Relaxed structures from a DFT study of these cases:
- the C-O pair (interstitial C and interstitial O) in CuAl2 (I4/mcm); θ phase structure, 96-site supercell
- interstitial C in CuAl2 (I4/mcm); θ phase structure, 96-site supercell
- interstitial O in CuAl2 (I4/mcm); θ phase structure, 96-site supercell

They can include metastable forms, forms that only their symmetry keeps from distorting, and reference structures, such as a clean host or a free molecule. Many lattices were held, and may come from another functional. Learned potentials proposed many of the starting structures, and made any amorphous part.

A supercell with O in place of Al (63 Al, 32 Cu and 1 O atoms), relaxed in r2SCAN:
96
Lattice="0 -11.9845 0 11.9845 0 0 -5.9923 -5.9923 9.5887" pbc="T T T"
Al 3.943 -11.038 0.007
Al 9.951 -11.033 0.011
Al 0.98 -9.99 0.003
Al 11.113 -8.091 0.037
Al 2.082 -6.966 0.021
Al 3.948 -5.029 0.011
Al 0.942 -3.985 0.003
Al 6.89 -3.868 0.037
Al 10.996 -2.054 0.003
Al 4.991 -2.016 0.003
Al 2.034 -0.962 0.01
Al 8.014 -0.914 0.021
Cu -0.01 -12.008 1.199
Cu 5.978 -11.977 1.205
Cu 3.003 -9.003 1.205
Cu 8.983 -8.933 1.18
Cu 0.033 -6.028 1.2
Cu 6.048 -5.998 1.18
Cu 2.972 -3.007 1.199
Cu 8.953 -2.964 1.2
Al -1.002 -3.998 2.31
Al 3.954 -12.954 2.405
Al 9.915 -12.917 2.406
Al 2.026 -11.027 2.405
Al 8.024 -11.001 2.391
Al -0.96 -9.946 2.392
Al 5.032 -9.949 2.387
Al 6.924 -8.057 2.419
Al 0.971 -8.043 2.417
Al 3.98 -6.957 2.391
Al 9.958 -6.921 2.401
Al 2.064 -5.066 2.406
Al 8.059 -5.023 2.401
Al 5.035 -3.957 2.392
Al 0.927 -2.069 2.402
Al 6.937 -2.025 2.417
Cu -0.008 -11.99 3.594
Cu 5.992 -11.973 3.606
Cu 3.008 -8.989 3.606
Cu 8.995 -8.973 3.586
Cu 0.011 -5.983 3.592
Cu 6.007 -5.986 3.586
Cu 2.991 -3.005 3.594
Cu 8.998 -2.985 3.592
Al -0.953 -14.028 4.788
Al 5.052 -14.037 4.768
Al 2.044 -12.937 4.769
Al 8.029 -12.925 4.805
Al -2.042 -11.033 4.795
Al 3.942 -11.039 4.773
Al 0.944 -9.929 4.768
Al 6.951 -9.934 4.794
Al -0.952 -8.026 4.793
Al 5.046 -8.03 4.794
Al 2.055 -6.952 4.805
Al 8.048 -6.932 4.769
Al -2.022 -5.018 4.8
Al 3.948 -5.038 4.795
Al 0.953 -3.949 4.788
Al 6.954 -3.949 4.793
Cu -2.999 -14.98 5.988
Cu 2.992 -14.953 5.998
Cu 0.028 -11.989 5.998
Cu 5.962 -11.963 6.013
Cu -2.988 -8.981 5.984
Cu 3.018 -9.019 6.013
Cu 0 -5.995 5.988
Cu 6 -5.984 5.984
Al -0.999 -15.98 7.201
Al 5.043 -15.943 7.195
Al 0.872 -14.108 7.161
Al 6.962 -14.037 7.185
Al 4.094 -13.057 7.238
Al -2.054 -12.952 7.178
Al -3.931 -11.029 7.169
Al 1.924 -10.887 7.238
Al -0.962 -9.938 7.195
Al 5.091 -9.89 7.226
Al 0.943 -8.018 7.185
Al 6.98 -8.001 7.17
Al -2.044 -6.945 7.188
Al 3.952 -6.927 7.169
Al 2.028 -5.05 7.178
Al -3.949 -5.04 7.188
O 2.976 -12.004 8.201
Cu -3.001 -14.996 8.393
Cu 2.987 -15.042 8.39
Cu -0.061 -11.994 8.39
Cu 6.081 -12.012 8.403
Cu -3.011 -8.99 8.388
Cu 2.968 -8.9 8.403
Cu -0.015 -5.997 8.393
Cu 5.991 -6.007 8.388
Al 2.095 -12.886 9.546
Al 0.946 -15.944 9.58
Al -0.963 -14.035 9.58

A supercell with O in place of Al (63 Al, 32 Cu and 1 O atoms), relaxed in r2SCAN:
96
Lattice="0 -11.9845 0 11.9845 0 0 -5.9923 -5.9923 9.5887" pbc="T T T"
Al 9.946 -10.998 0
Al 3.983 -5.035 0
Al 1.052 -4.124 0.047
Al 10.856 -1.945 0.047
Cu -0.009 -11.951 1.199
Cu 5.981 -11.96 1.201
Cu 3.02 -9 1.201
Cu 8.985 -8.957 1.194
Cu 0.078 -6.143 1.207
Cu 6.023 -5.995 1.194
O -0.084 -3.08 1.18
Cu 3.029 -3.005 1.199
Cu 8.838 -2.918 1.207
Al -1.23 -4.227 2.172
Al 1.015 -1.981 2.349
Al 3.964 -12.938 2.4
Al 9.846 -12.842 2.44
Al 2.043 -11.017 2.4
Al 7.982 -10.959 2.403
Al -0.964 -9.936 2.404
Al 5.046 -9.935 2.404
Al 0.988 -8.086 2.434
Al 6.934 -8.047 2.429
Al 4.022 -6.999 2.403
Al 9.953 -6.952 2.384
Al 2.139 -5.135 2.44
Al 8.029 -5.027 2.384
Al 5.045 -3.96 2.404
Al 6.894 -2.008 2.434
Cu -0.002 -12.018 3.587
Cu 5.985 -11.967 3.611
Cu 3.014 -8.996 3.611
Cu 8.998 -8.965 3.602
Cu 0.013 -5.955 3.578
Cu 6.015 -5.982 3.602
Cu 2.963 -2.998 3.587
Cu 9.026 -2.983 3.578
Al -0.944 -14.026 4.805
Al 5.042 -14.024 4.787
Al 2.075 -12.906 4.824
Al 8.033 -12.938 4.802
Al -2.036 -11.024 4.798
Al 3.973 -11.007 4.805
Al 0.957 -9.938 4.787
Al 6.952 -9.938 4.82
Al -0.942 -8.027 4.793
Al 5.043 -8.029 4.82
Al 2.042 -6.947 4.802
Al 8.042 -6.939 4.791
Al -2.034 -5.03 4.815
Al 3.956 -5.032 4.798
Al 0.954 -3.94 4.805
Al 6.954 -3.939 4.793
Cu -2.992 -14.983 5.982
Cu 3.01 -14.965 5.984
Cu 0.016 -11.971 5.984
Cu 6 -11.98 6.01
Cu -2.996 -8.984 5.999
Cu 3 -8.981 6.01
Cu -0.002 -5.988 5.982
Cu 5.996 -5.992 5.999
Al 0.944 -14.036 7.148
Al -0.96 -15.94 7.184
Al 5.045 -15.935 7.198
Al 6.96 -14.034 7.189
Al -2.012 -12.958 7.184
Al 3.963 -12.922 7.19
Al -3.917 -11.069 7.16
Al 2.059 -11.017 7.19
Al -0.955 -9.935 7.198
Al 6.922 -8.058 7.172
Al 0.946 -8.021 7.189
Al -2.041 -6.952 7.186
Al 3.911 -6.913 7.16
Al -3.956 -5.037 7.186
Al 2.023 -5.008 7.184
Al 4.989 -9.992 7.284
Cu -2.987 -14.989 8.385
Cu 2.997 -14.963 8.38
Cu 0.018 -11.984 8.38
Cu 6.018 -12.007 8.407
Cu -3.044 -8.993 8.399
Cu 2.974 -8.962 8.407
Cu -0.008 -5.983 8.385
Cu 5.987 -6.04 8.399
Al -2.009 -16.989 9.586
Al -5.021 -15.945 9.581
Al 0.954 -15.928 9.576
Al 5.058 -14.052 9.567
Al -0.948 -14.027 9.576
Al -3.897 -12.966 9.585
Al 1.999 -12.981 9.57
Al 0.929 -9.923 9.567
Al -0.965 -8.017 9.581
Al -3.884 -6.88 9.573
Al 2.014 -6.893 9.585

A supercell with O in place of Cu (64 Al, 31 Cu and 1 O atoms), relaxed in r2SCAN:
96
Lattice="0 -11.9845 0 11.9845 0 0 -5.9923 -5.9923 9.5887" pbc="T T T"
Al 3.956 -11.035 0.015
Al 0.95 -9.948 0.015
Al 6.943 -9.944 0.008
Al 5.042 -8.029 0.015
Al 11.034 -8.033 0.008
Al 2.037 -6.942 0.015
Al 3.951 -5.042 0.008
Al 2.041 -0.951 0.008
Cu -0.037 -12.022 1.199
Cu 6.03 -12.022 1.199
Cu 2.996 -8.988 1.199
Cu 8.988 -8.988 1.199
Cu -0.037 -5.955 1.199
Cu 6.03 -5.955 1.199
Cu 2.996 -2.996 1.199
O 8.988 -2.996 1.199
Al 9.938 -12.974 2.434
Al 3.951 -12.935 2.389
Al 8.046 -11.056 2.4
Al 2.037 -11.035 2.382
Al -0.951 -9.944 2.389
Al 5.042 -9.948 2.382
Al 0.95 -8.029 2.382
Al 6.943 -8.033 2.389
Al 3.956 -6.942 2.382
Al 9.931 -6.921 2.4
Al 2.041 -5.042 2.389
Al 8.039 -5.003 2.434
Al -0.99 -3.946 2.434
Al 5.063 -3.939 2.4
Al 0.929 -2.053 2.4
Al 6.982 -2.046 2.434
Cu 0.01 -11.971 3.605
Cu 5.979 -11.975 3.605
Cu 2.996 -8.988 3.573
Cu 8.988 -8.988 3.591
Cu 0.013 -6.002 3.605
Cu 5.983 -6.005 3.605
Cu 2.996 -2.996 3.591
Cu 8.988 -2.996 3.629
Al -0.955 -14.041 4.805
Al 5.039 -14.034 4.808
Al 2.041 -12.945 4.798
Al 8.049 -12.94 4.805
Al -2.049 -11.032 4.808
Al 3.943 -11.033 4.794
Al 0.952 -9.935 4.794
Al 6.953 -9.943 4.798
Al -0.96 -8.033 4.798
Al 5.041 -8.042 4.794
Al 2.049 -6.944 4.794
Al 8.042 -6.945 4.808
Al -2.056 -5.037 4.805
Al 3.951 -5.032 4.798
Al 0.953 -3.943 4.808
Al 6.947 -3.936 4.805
Cu -2.996 -14.981 6.034
Cu 2.996 -14.981 5.993
Cu 0.002 -11.986 5.993
Cu 5.994 -11.983 5.993
Cu -2.996 -8.988 5.993
Cu 2.996 -8.988 5.952
Cu -0.002 -5.994 5.993
Cu 5.991 -5.991 5.993
Al -0.952 -15.927 7.192
Al 5.032 -15.936 7.188
Al 0.96 -14.026 7.188
Al 6.944 -14.034 7.192
Al -2.049 -12.936 7.192
Al 3.943 -12.938 7.178
Al -3.951 -11.024 7.188
Al 2.056 -11.029 7.181
Al -0.953 -9.935 7.178
Al 5.037 -9.928 7.181
Al 0.955 -8.049 7.181
Al 6.945 -8.042 7.178
Al -2.041 -6.953 7.188
Al 3.936 -6.947 7.181
Al -3.943 -5.041 7.192
Al 2.049 -5.039 7.178
Cu -2.996 -14.981 8.412
Cu 2.996 -14.981 8.395
Cu -0.013 -11.994 8.381
Cu 6.002 -11.998 8.381
Cu -2.996 -8.988 8.395
Cu 2.996 -8.988 8.357
Cu -0.01 -5.979 8.381
Cu 6.005 -5.983 8.381
Al 3.939 -17.048 9.586
Al 2.053 -12.913 9.586
Al 3.946 -10.995 9.552
Al -5.063 -9.931 9.586
Al 0.99 -9.938 9.552
Al -0.929 -8.046 9.586
Al 5.003 -8.039 9.552
Al 2.046 -6.982 9.552

A supercell with O in place of Cu (64 Al, 31 Cu and 1 O atoms), relaxed in r2SCAN:
96
Lattice="0 -11.9845 0 11.9845 0 0 -5.9923 -5.9923 9.5887" pbc="T T T"
Al 5.002 -7.98 0
Al 11.03 -8.012 0.004
Al 7.005 -3.939 0.027
Al 5.027 -2.051 0.001
Al 10.045 -10.952 0.059
Al 7.852 -1.187 0.08
O 8.988 -12.134 1.199
Cu 0.073 -11.984 1.194
Cu 5.92 -11.984 1.203
Cu 2.996 -8.965 1.199
Cu 8.988 -8.951 1.199
Cu -0.011 -5.966 1.197
Cu 6.004 -5.966 1.2
Cu 2.996 -3.001 1.199
Al 10.125 -13.172 2.317
Al 7.932 -10.952 2.338
Al 3.932 -12.953 2.414
Al 2.065 -11.019 2.407
Al -0.878 -9.873 2.422
Al 5.026 -9.926 2.398
Al 0.991 -7.98 2.397
Al 6.947 -8.012 2.393
Al 3.943 -6.931 2.407
Al 9.942 -6.926 2.405
Al 2.041 -5.037 2.408
Al 8.04 -5.005 2.402
Al 4.962 -4.016 2.414
Al -1.012 -3.939 2.37
Al 0.965 -2.051 2.396
Al 6.823 -2.148 2.478
Cu 8.963 -2.972 3.52
Cu -0.027 -11.982 3.588
Cu 6.006 -11.978 3.593
Cu 2.997 -8.984 3.6
Cu 8.989 -9.024 3.587
Cu -0.002 -5.98 3.599
Cu 5.989 -6.002 3.606
Cu 2.977 -2.998 3.611
Al -0.956 -14.045 4.816
Al 5.036 -14.029 4.804
Al 2.046 -12.926 4.797
Al 8.042 -12.949 4.782
Al -2.047 -11.043 4.808
Al 3.95 -11.027 4.794
Al 0.964 -9.954 4.798
Al 6.92 -9.919 4.816
Al -0.95 -8.035 4.793
Al 5.021 -8.02 4.797
Al 2.033 -6.95 4.808
Al 8.049 -6.933 4.786
Al -2.05 -5.014 4.772
Al 3.948 -5.039 4.823
Al 6.957 -3.954 4.791
Al 0.942 -3.949 4.793
Cu -2.998 -14.98 5.98
Cu 2.993 -14.976 6.004
Cu 0.006 -11.987 5.991
Cu 5.994 -11.983 5.986
Cu -2.993 -8.983 5.982
Cu 2.998 -8.987 6.005
Cu -0.006 -5.994 5.995
Cu 5.99 -5.991 6
Al -0.964 -15.946 7.188
Al 5.065 -15.911 7.169
Al 0.95 -14.027 7.193
Al 6.964 -14.012 7.189
Al -2.033 -12.943 7.178
Al 3.935 -12.925 7.2
Al -3.948 -11.031 7.163
Al 2.05 -11.006 7.214
Al -0.942 -9.941 7.193
Al 5.028 -9.946 7.195
Al 0.956 -8.053 7.17
Al 6.948 -8.037 7.182
Al 3.943 -6.957 7.204
Al -2.046 -6.933 7.189
Al 2.047 -5.051 7.178
Al -3.95 -5.035 7.191
Cu -2.997 -14.976 8.386
Cu 2.995 -15.016 8.399
Cu 0.002 -11.972 8.387
Cu 5.996 -11.995 8.38
Cu -2.977 -8.99 8.375
Cu 0.027 -5.99 8.398
Cu 5.978 -5.986 8.393
Cu 3.021 -8.964 8.466
Al 5.162 -8.14 9.508
Al -2.065 -17.012 9.579
Al -5.026 -15.918 9.588
Al 0.878 -15.865 9.564
Al -3.943 -12.923 9.579
Al 2.042 -12.918 9.581
Al -2.041 -11.029 9.577
Al 3.945 -10.997 9.584
Al -4.962 -10.009 9.572
Al -3.932 -6.961 9.572

A supercell with interstitial O (64 Al, 32 Cu and 1 O atoms), relaxed in r2SCAN:
97
Lattice="0 -11.9845 0 11.9845 0 0 -5.9923 -5.9923 9.5887" pbc="T T T"
Al 3.948 -11.033 0.006
Al 0.93 -9.918 0.023
Al 6.948 -9.944 0.004
Al 5.037 -8.032 0.004
Al 11.019 -8.023 0.006
Al 8.032 -6.948 0.021
Al 9.945 -5.036 0.021
Al 0.956 -3.952 0.004
Al 6.957 -3.961 0.006
Al 5.062 -2.066 0.023
Al 11.029 -2.041 0.004
Al 2.045 -0.952 0.006
Cu -0.001 -11.983 1.19
Cu 5.993 -11.986 1.19
Cu 2.994 -8.987 1.19
Cu 8.987 -8.99 1.208
Cu 0.001 -5.99 1.208
Cu 5.991 -5.994 1.208
Cu 2.998 -2.997 1.19
Cu 8.99 -2.995 1.208
Al 3.952 -12.941 2.376
Al 9.937 -12.937 2.401
Al 2.04 -11.028 2.376
Al 8.039 -11.032 2.401
Al 5.027 -9.954 2.391
Al -0.956 -9.944 2.393
Al 6.922 -8.059 2.374
Al 0.956 -8.033 2.393
Al 3.949 -6.941 2.401
Al 9.94 -6.944 2.391
Al 2.043 -5.043 2.401
Al 8.037 -5.041 2.391
Al 5.036 -3.952 2.393
Al -0.93 -3.926 2.374
Al 0.965 -2.031 2.391
Al 6.948 -2.04 2.393
Cu 0.003 -11.99 3.587
Cu 5.99 -11.979 3.587
Cu 3.002 -8.991 3.587
Cu 8.993 -8.963 3.606
Cu -0.026 -5.997 3.606
Cu 6.018 -5.988 3.606
Cu 2.99 -2.993 3.587
Cu 8.984 -3.022 3.606
Al -0.945 -14.013 4.795
Al 4.987 -13.976 4.79
Al 2.051 -12.93 4.781
Al 8.024 -12.917 4.781
Al -2.032 -11.052 4.781
Al 3.941 -11.039 4.781
Al 1.005 -9.993 4.79
Al 6.938 -9.956 4.795
Al -0.864 -8.124 4.755
Al 5.025 -8.043 4.795
Al 2.063 -6.957 4.781
Al 3.929 -5.028 4.781
Al 0.968 -3.942 4.795
Al 6.857 -3.86 4.755
Al 7.892 -7.089 4.861
Al -1.9 -4.896 4.861
Cu 2.996 -14.97 5.993
Cu -2.996 -14.905 5.993
Cu 0.011 -11.985 5.993
Cu 5.981 -11.985 5.993
Cu -2.996 -9.064 5.993
Cu 2.996 -8.999 5.993
O -2.996 -5.992 5.993
Cu 0.076 -5.992 5.993
Cu 5.916 -5.992 5.993
Al -1.9 -7.089 7.125
Al -4.093 -4.896 7.125
Al 5.025 -15.926 7.19
Al -0.864 -15.845 7.231
Al 1.005 -13.976 7.196
Al 6.938 -14.013 7.19
Al -2.032 -12.917 7.205
Al 3.941 -12.93 7.205
Al -3.961 -11.052 7.205
Al 2.051 -11.039 7.205
Al -0.945 -9.956 7.19
Al 4.987 -9.993 7.196
Al 6.857 -8.124 7.231
Al 0.968 -8.043 7.19
Al 3.929 -6.957 7.205
Al 2.063 -5.028 7.205
Cu -2.992 -15.006 8.38
Cu 3.002 -14.978 8.399
Cu 0.003 -11.979 8.399
Cu 5.99 -11.99 8.399
Cu -3.001 -8.963 8.38
Cu 2.99 -8.991 8.399
Cu -0.026 -5.988 8.38
Cu 6.018 -5.997 8.38
Al 3.949 -17.028 9.585
Al -3.945 -12.937 9.585
Al -2.047 -11.032 9.585
Al 2.043 -6.941 9.585

A supercell with interstitial C and interstitial O (64 Al, 1 C, 32 Cu and 1 O atoms), relaxed in r2SCAN:
98
Lattice="0 -11.9845 0 11.9845 0 0 -5.9923 -5.9923 9.5887" pbc="T T T"
Al 3.949 -11.031 0.026
Al 9.935 -11.037 0
Al 2.046 -6.939 0.004
Al 3.944 -5.045 0
Al 0.956 -3.957 0.005
Al 11.024 -2.04 0.005
Al 2.039 -0.957 0.028
Al 8.041 -0.95 0.004
Al 0.937 -9.928 0.057
Al 5.052 -2.059 0.057
Cu -0.006 -11.985 1.212
Cu 5.996 -11.986 1.21
Cu 2.995 -8.984 1.21
Cu 8.978 -8.981 1.188
Cu -0.011 -5.982 1.196
Cu 6 -6.002 1.188
Cu 2.995 -3.002 1.212
Cu 8.998 -3.008 1.196
Al 6.858 -8.123 2.332
Al 3.953 -12.941 2.399
Al 9.943 -12.929 2.395
Al 2.04 -11.028 2.399
Al 8.036 -11.048 2.389
Al -0.951 -9.962 2.394
Al 5.002 -9.979 2.416
Al 0.973 -8.035 2.399
Al 10.115 -7.122 2.381
Al 3.933 -6.945 2.389
Al 2.051 -5.038 2.395
Al 7.859 -4.866 2.381
Al -0.878 -3.874 2.366
Al 5.019 -3.947 2.394
Al 0.985 -2.012 2.416
Al 6.946 -2.023 2.399
O 8.983 -5.998 3.284
Cu 0.011 -11.993 3.601
Cu 5.984 -11.975 3.601
Cu 8.993 -9.058 3.592
Cu 3.006 -8.996 3.601
Cu 0.054 -5.994 3.603
Cu 5.923 -5.987 3.592
Cu 2.988 -2.985 3.601
Cu 8.987 -2.942 3.603
Al 7.974 -7.007 4.61
Al -2.021 -5.018 4.676
Al -0.952 -14.028 4.8
Al 4.985 -13.968 4.795
Al 2.043 -12.938 4.803
Al 8.024 -12.913 4.798
Al -2.028 -11.057 4.795
Al 3.953 -11.027 4.805
Al 1.012 -9.996 4.795
Al 6.947 -9.939 4.796
Al -0.846 -8.139 4.777
Al 5.042 -8.033 4.796
Al 2.068 -6.957 4.798
Al 3.924 -5.024 4.795
Al 0.953 -3.949 4.8
Al 6.841 -3.842 4.777
Cu -2.996 -14.956 5.993
Cu 2.995 -14.978 5.994
Cu 0.002 -11.986 5.994
Cu 5.995 -11.976 5.996
Cu -2.993 -9.005 5.988
Cu 3.005 -8.986 5.996
C -3.05 -6.047 6.037
Cu 0.024 -5.992 5.993
Cu 5.976 -5.989 5.988
Al -0.892 -15.873 7.228
Al 5.042 -15.935 7.191
Al 0.987 -13.993 7.188
Al 6.947 -14.023 7.192
Al -2.042 -12.922 7.194
Al 3.954 -12.938 7.196
Al -3.952 -11.037 7.197
Al 2.043 -11.027 7.196
Al 5.011 -9.97 7.195
Al -0.954 -9.939 7.191
Al 6.892 -8.089 7.238
Al 0.957 -8.033 7.192
Al 3.944 -6.948 7.197
Al 2.059 -5.039 7.194
Al -1.949 -7.035 7.307
Al -4.039 -4.945 7.307
Cu -2.983 -14.978 8.397
Cu 3.002 -14.984 8.382
Cu -0.003 -11.979 8.382
Cu 5.996 -11.988 8.387
Cu -3.007 -8.992 8.398
Cu 2.993 -8.984 8.387
Cu 0.003 -5.979 8.397
Cu 5.989 -6.003 8.398
Al 5.049 -14.037 9.535
Al 0.944 -9.932 9.535
Al 0.962 -15.94 9.585
Al -0.96 -14.019 9.585
Al 2.044 -12.937 9.554
Al 3.951 -11.03 9.56

A supercell with interstitial C and interstitial O (64 Al, 1 C, 32 Cu and 1 O atoms), relaxed in r2SCAN:
98
Lattice="0 -11.9845 0 11.9845 0 0 -5.9923 -5.9923 9.5887" pbc="T T T"
Al 3.947 -11.017 0.019
Al 9.946 -11.026 0.023
Al 5.042 -8.024 0.017
Al 11.02 -8.024 0.019
Al 2.038 -6.95 0.023
Al 8.027 -6.953 0.005
Al 3.923 -5.047 0.009
Al 9.949 -5.031 0.005
Al 5.049 -2.053 -0.001
Al 11.02 -2.046 0.017
Al 2.029 -0.951 0.019
Al 8.043 -0.927 0.009
Al 0.907 -9.895 0.138
Cu -0.006 -11.983 1.236
Cu 5.991 -11.98 1.179
Cu 2.994 -8.982 1.236
Cu 8.985 -8.987 1.203
Cu -0.001 -5.989 1.203
Cu 5.98 -5.985 1.174
Cu 2.991 -2.995 1.179
Cu 8.981 -2.984 1.174
Al 6.914 -8.055 2.34
Al 9.903 -6.907 2.349
Al -0.934 -3.918 2.34
Al 3.961 -12.949 2.371
Al 9.936 -12.941 2.401
Al 2.061 -11.05 2.395
Al 8.034 -11.031 2.387
Al -0.965 -9.943 2.413
Al 5.027 -9.946 2.41
Al 0.954 -8.023 2.413
Al 3.953 -6.94 2.401
Al 2.043 -5.038 2.387
Al 8.008 -5.011 2.359
Al 5.032 -3.951 2.356
Al 0.958 -2.03 2.41
Al 6.948 -2.036 2.356
Cu -0.004 -11.963 3.622
Cu 5.985 -11.988 3.573
Cu 2.974 -8.985 3.622
Cu 9.011 -8.984 3.597
Cu -0.005 -6.015 3.597
Cu 5.995 -5.988 3.573
Cu 2.999 -2.989 3.573
Cu 8.984 -2.998 3.573
Al 7.931 -7.05 4.712
Al -1.938 -4.935 4.712
Al 6.925 -3.929 4.736
Al -0.957 -14.058 4.784
Al 5.034 -14.023 4.753
Al 2.062 -12.958 4.794
Al 7.981 -12.992 4.772
Al -2.128 -11.132 4.763
Al 3.969 -11.05 4.794
Al 6.933 -9.971 4.784
Al -1.015 -7.974 4.805
Al 5.07 -8.032 4.784
Al 2.143 -6.86 4.763
Al 4.003 -4.985 4.772
Al 0.983 -3.937 4.784
Al 1.135 -10.124 4.882
Cu -2.988 -14.957 6.004
Cu 3.03 -14.989 5.985
Cu 0.007 -12.082 5.999
Cu 6.001 -12.019 5.985
Cu -3.06 -9.025 5.982
O 0.031 -9.02 5.998
Cu 3.093 -8.996 5.999
Cu 5.968 -6 6.004
Cu 0.037 -5.928 5.982
C -3.231 -5.758 5.951
Al -1.096 -10.091 7.121
Al 1.102 -7.892 7.121
Al -0.884 -15.857 7.246
Al 5.046 -15.941 7.209
Al 1.023 -14.019 7.209
Al 6.952 -14.034 7.209
Al 4.005 -12.993 7.185
Al -2.044 -12.934 7.207
Al 2.143 -11.131 7.246
Al -3.968 -11.046 7.19
Al 5.03 -10.011 7.209
Al 6.869 -8.105 7.246
Al -2.131 -6.858 7.217
Al 3.946 -6.944 7.207
Al 2.057 -5.021 7.19
Al -4.153 -4.836 7.382
Cu -2.979 -14.955 8.426
Cu 3.017 -14.991 8.399
Cu 0.01 -11.953 8.378
Cu 6.002 -12.005 8.399
Cu -2.975 -8.955 8.365
Cu 2.964 -8.998 8.378
Cu -0.033 -6.013 8.365
Cu 5.967 -6.009 8.426
Al 0.956 -15.939 9.579
Al -5.034 -9.944 9.579
Al 0.952 -9.94 9.586

A supercell with interstitial C and interstitial O (64 Al, 1 C, 32 Cu and 1 O atoms), relaxed in r2SCAN:
98
Lattice="0 -11.9845 0 11.9845 0 0 -5.9923 -5.9923 9.5887" pbc="T T T"
Al 3.955 -11.027 0.019
Al 0.942 -9.931 0.021
Al 6.96 -9.937 0.009
Al 5.037 -8.036 0.004
Al 0.949 -3.964 0.009
Al 5.073 -2.077 0.04
Al 11.032 -2.04 0.004
Al 2.039 -0.959 0.019
Cu -0.001 -11.964 1.212
Cu 6.004 -11.984 1.197
Cu 2.975 -8.987 1.212
Cu 9.02 -8.992 1.204
Cu 0.004 -6.024 1.204
Cu 5.985 -5.989 1.181
Cu 2.996 -3.008 1.197
Cu 8.985 -2.989 1.181
Al 6.909 -8.051 2.331
Al 9.863 -6.866 2.343
Al -0.937 -3.913 2.331
Al 3.997 -12.986 2.385
Al 9.929 -12.952 2.395
Al 2.121 -11.109 2.354
Al 8.023 -11.037 2.406
Al 5.051 -9.954 2.397
Al 3.963 -6.933 2.395
Al 2.049 -5.026 2.406
Al 7.99 -4.994 2.379
Al 5.042 -3.945 2.378
Al 0.966 -2.055 2.397
Al 6.941 -2.046 2.378
Al -1.093 -10.086 2.46
Al 1.097 -7.895 2.46
Cu -0.004 -12.062 3.595
Cu 5.986 -11.987 3.593
O 0.009 -8.997 3.596
Cu 3.074 -8.984 3.595
Cu 8.919 -8.987 3.592
Cu 5.993 -5.973 3.587
Cu -0.002 -5.923 3.592
Cu 2.999 -2.99 3.593
Cu 8.969 -2.997 3.587
Al 1.112 -10.101 4.716
Al -1.074 -7.915 4.727
Al 7.917 -7.035 4.711
Al -1.953 -4.921 4.711
Al -0.965 -14.037 4.809
Al 5.006 -13.994 4.804
Al 7.971 -12.973 4.789
Al 2.053 -12.944 4.786
Al -2.126 -11.135 4.824
Al 3.955 -11.041 4.786
Al 6.927 -9.958 4.813
Al 5.049 -8.024 4.809
Al 2.146 -6.862 4.824
Al 3.984 -4.975 4.789
Al 0.97 -3.931 4.813
Al 6.878 -3.882 4.761
Cu 3.002 -14.966 6.002
Cu -3 -14.939 5.998
Cu 5.978 -11.991 6.002
Cu -0.006 -11.947 5.982
Cu -2.982 -9.048 5.986
Cu 2.959 -8.983 5.982
C -2.952 -6.036 5.976
Cu 0.059 -6.006 5.986
Cu 5.951 -5.989 5.998
Al -0.881 -15.863 7.238
Al 5.038 -15.94 7.208
Al 0.998 -13.981 7.195
Al 6.952 -14.026 7.208
Al -2.035 -12.926 7.206
Al 3.948 -12.936 7.211
Al 2.063 -11.051 7.206
Al -3.965 -11.05 7.205
Al 4.992 -9.987 7.195
Al -0.959 -9.94 7.196
Al 6.875 -8.107 7.238
Al 0.951 -8.03 7.196
Al 3.938 -6.953 7.206
Al -4.024 -4.964 7.24
Al 2.062 -5.023 7.205
Al -1.954 -7.034 7.322
Cu -2.984 -14.991 8.397
Cu 3.011 -14.979 8.402
Cu 0.005 -11.977 8.38
Cu 5.99 -12 8.402
Cu -3.01 -8.99 8.391
Cu 2.989 -8.993 8.38
Cu 0.001 -5.978 8.391
Cu 6.003 -6.004 8.397
Al 3.935 -17.051 9.557
Al 5.045 -14.033 9.588
Al -3.921 -12.924 9.557
Al 2.038 -12.944 9.586
Al -2.036 -11.022 9.58
Al 3.956 -11.026 9.586
Al 0.968 -9.957 9.56
Al 2.033 -6.952 9.58
